Relaxed surfaces of CSeSc2 (Fd-3m)

Miller indices refer to the conventional cell with roughly a = 10.2 Å. A slab's termination, or an adsorbate's site, needn't be the most stable one. Unless it was free, the lattice is the bulk crystal's, which may come from another functional.

A (100) slab (8 C, 16 Sc and 8 Se atoms), relaxed in RPBE:
32
Lattice="7.2465 0 0 0 7.2465 0 0 0 22.9238" pbc="T T F"
Se 5.435 1.809 7.251
Se 5.435 5.437 7.251
Sc 0.324 0 7.618
Sc 3.299 0 7.618
C 1.812 1.777 7.823
C 1.812 5.469 7.823
Sc 0.211 3.623 7.867
Sc 3.413 3.623 7.867
Sc 1.812 2.038 10.017
Sc 1.812 5.208 10.017
C 3.679 3.623 10.148
C 7.191 3.623 10.148
Se 3.666 0 10.2
Se 7.203 0 10.2
Sc 5.435 2.087 10.283
Sc 5.435 5.16 10.283
Sc 3.898 3.623 12.641
Sc 6.971 3.623 12.641
Se 1.812 1.855 12.724
Se 1.812 5.392 12.724
C 5.435 1.867 12.775
C 5.435 5.38 12.775
Sc 3.85 0 12.906
Sc 7.02 0 12.906
C 0.034 0 15.1
C 3.589 0 15.1
Sc 5.435 1.601 15.057
Sc 5.435 5.645 15.057
Sc 1.812 1.488 15.306
Sc 1.812 5.759 15.306
Se 0.002 3.623 15.673
Se 3.621 3.623 15.673

A (100) slab with N added as an adsorbate (8 C, 1 N, 16 Sc and 8 Se atoms), relaxed in RPBE with the first 16 atoms held:
33
Lattice="7.2465 0 0 0 7.2465 0 0 0 22.9238" pbc="T T F"
Se 5.435 1.809 6.001
Se 5.435 5.437 6.001
Sc 0.324 0 6.368
Sc 3.299 0 6.368
C 1.812 1.777 6.573
Sc 0.211 3.623 6.617
Sc 3.413 3.623 6.617
C 1.812 5.469 6.573
Sc 1.812 2.038 8.767
Sc 1.812 5.208 8.767
Se 3.666 0 8.95
Se 7.203 0 8.95
C 3.679 3.623 8.898
C 7.191 3.623 8.898
Sc 5.435 2.087 9.033
Sc 5.435 5.16 9.033
Sc 3.861 3.623 11.294
Sc 6.965 3.623 11.383
Se 1.795 1.843 11.51
C 5.408 1.869 11.51
Se 1.794 5.403 11.511
C 5.407 5.376 11.51
Sc 6.975 0.002 11.646
Sc 3.837 7.245 11.627
Sc 5.372 1.675 13.747
Sc 5.372 5.568 13.746
C 3.702 7.243 13.845
C 0.007 0.001 13.881
Sc 1.983 1.549 14.132
Sc 1.991 5.691 14.135
Se 0.023 3.622 14.361
Se 3.687 3.62 14.647
N 0.734 7.242 14.958
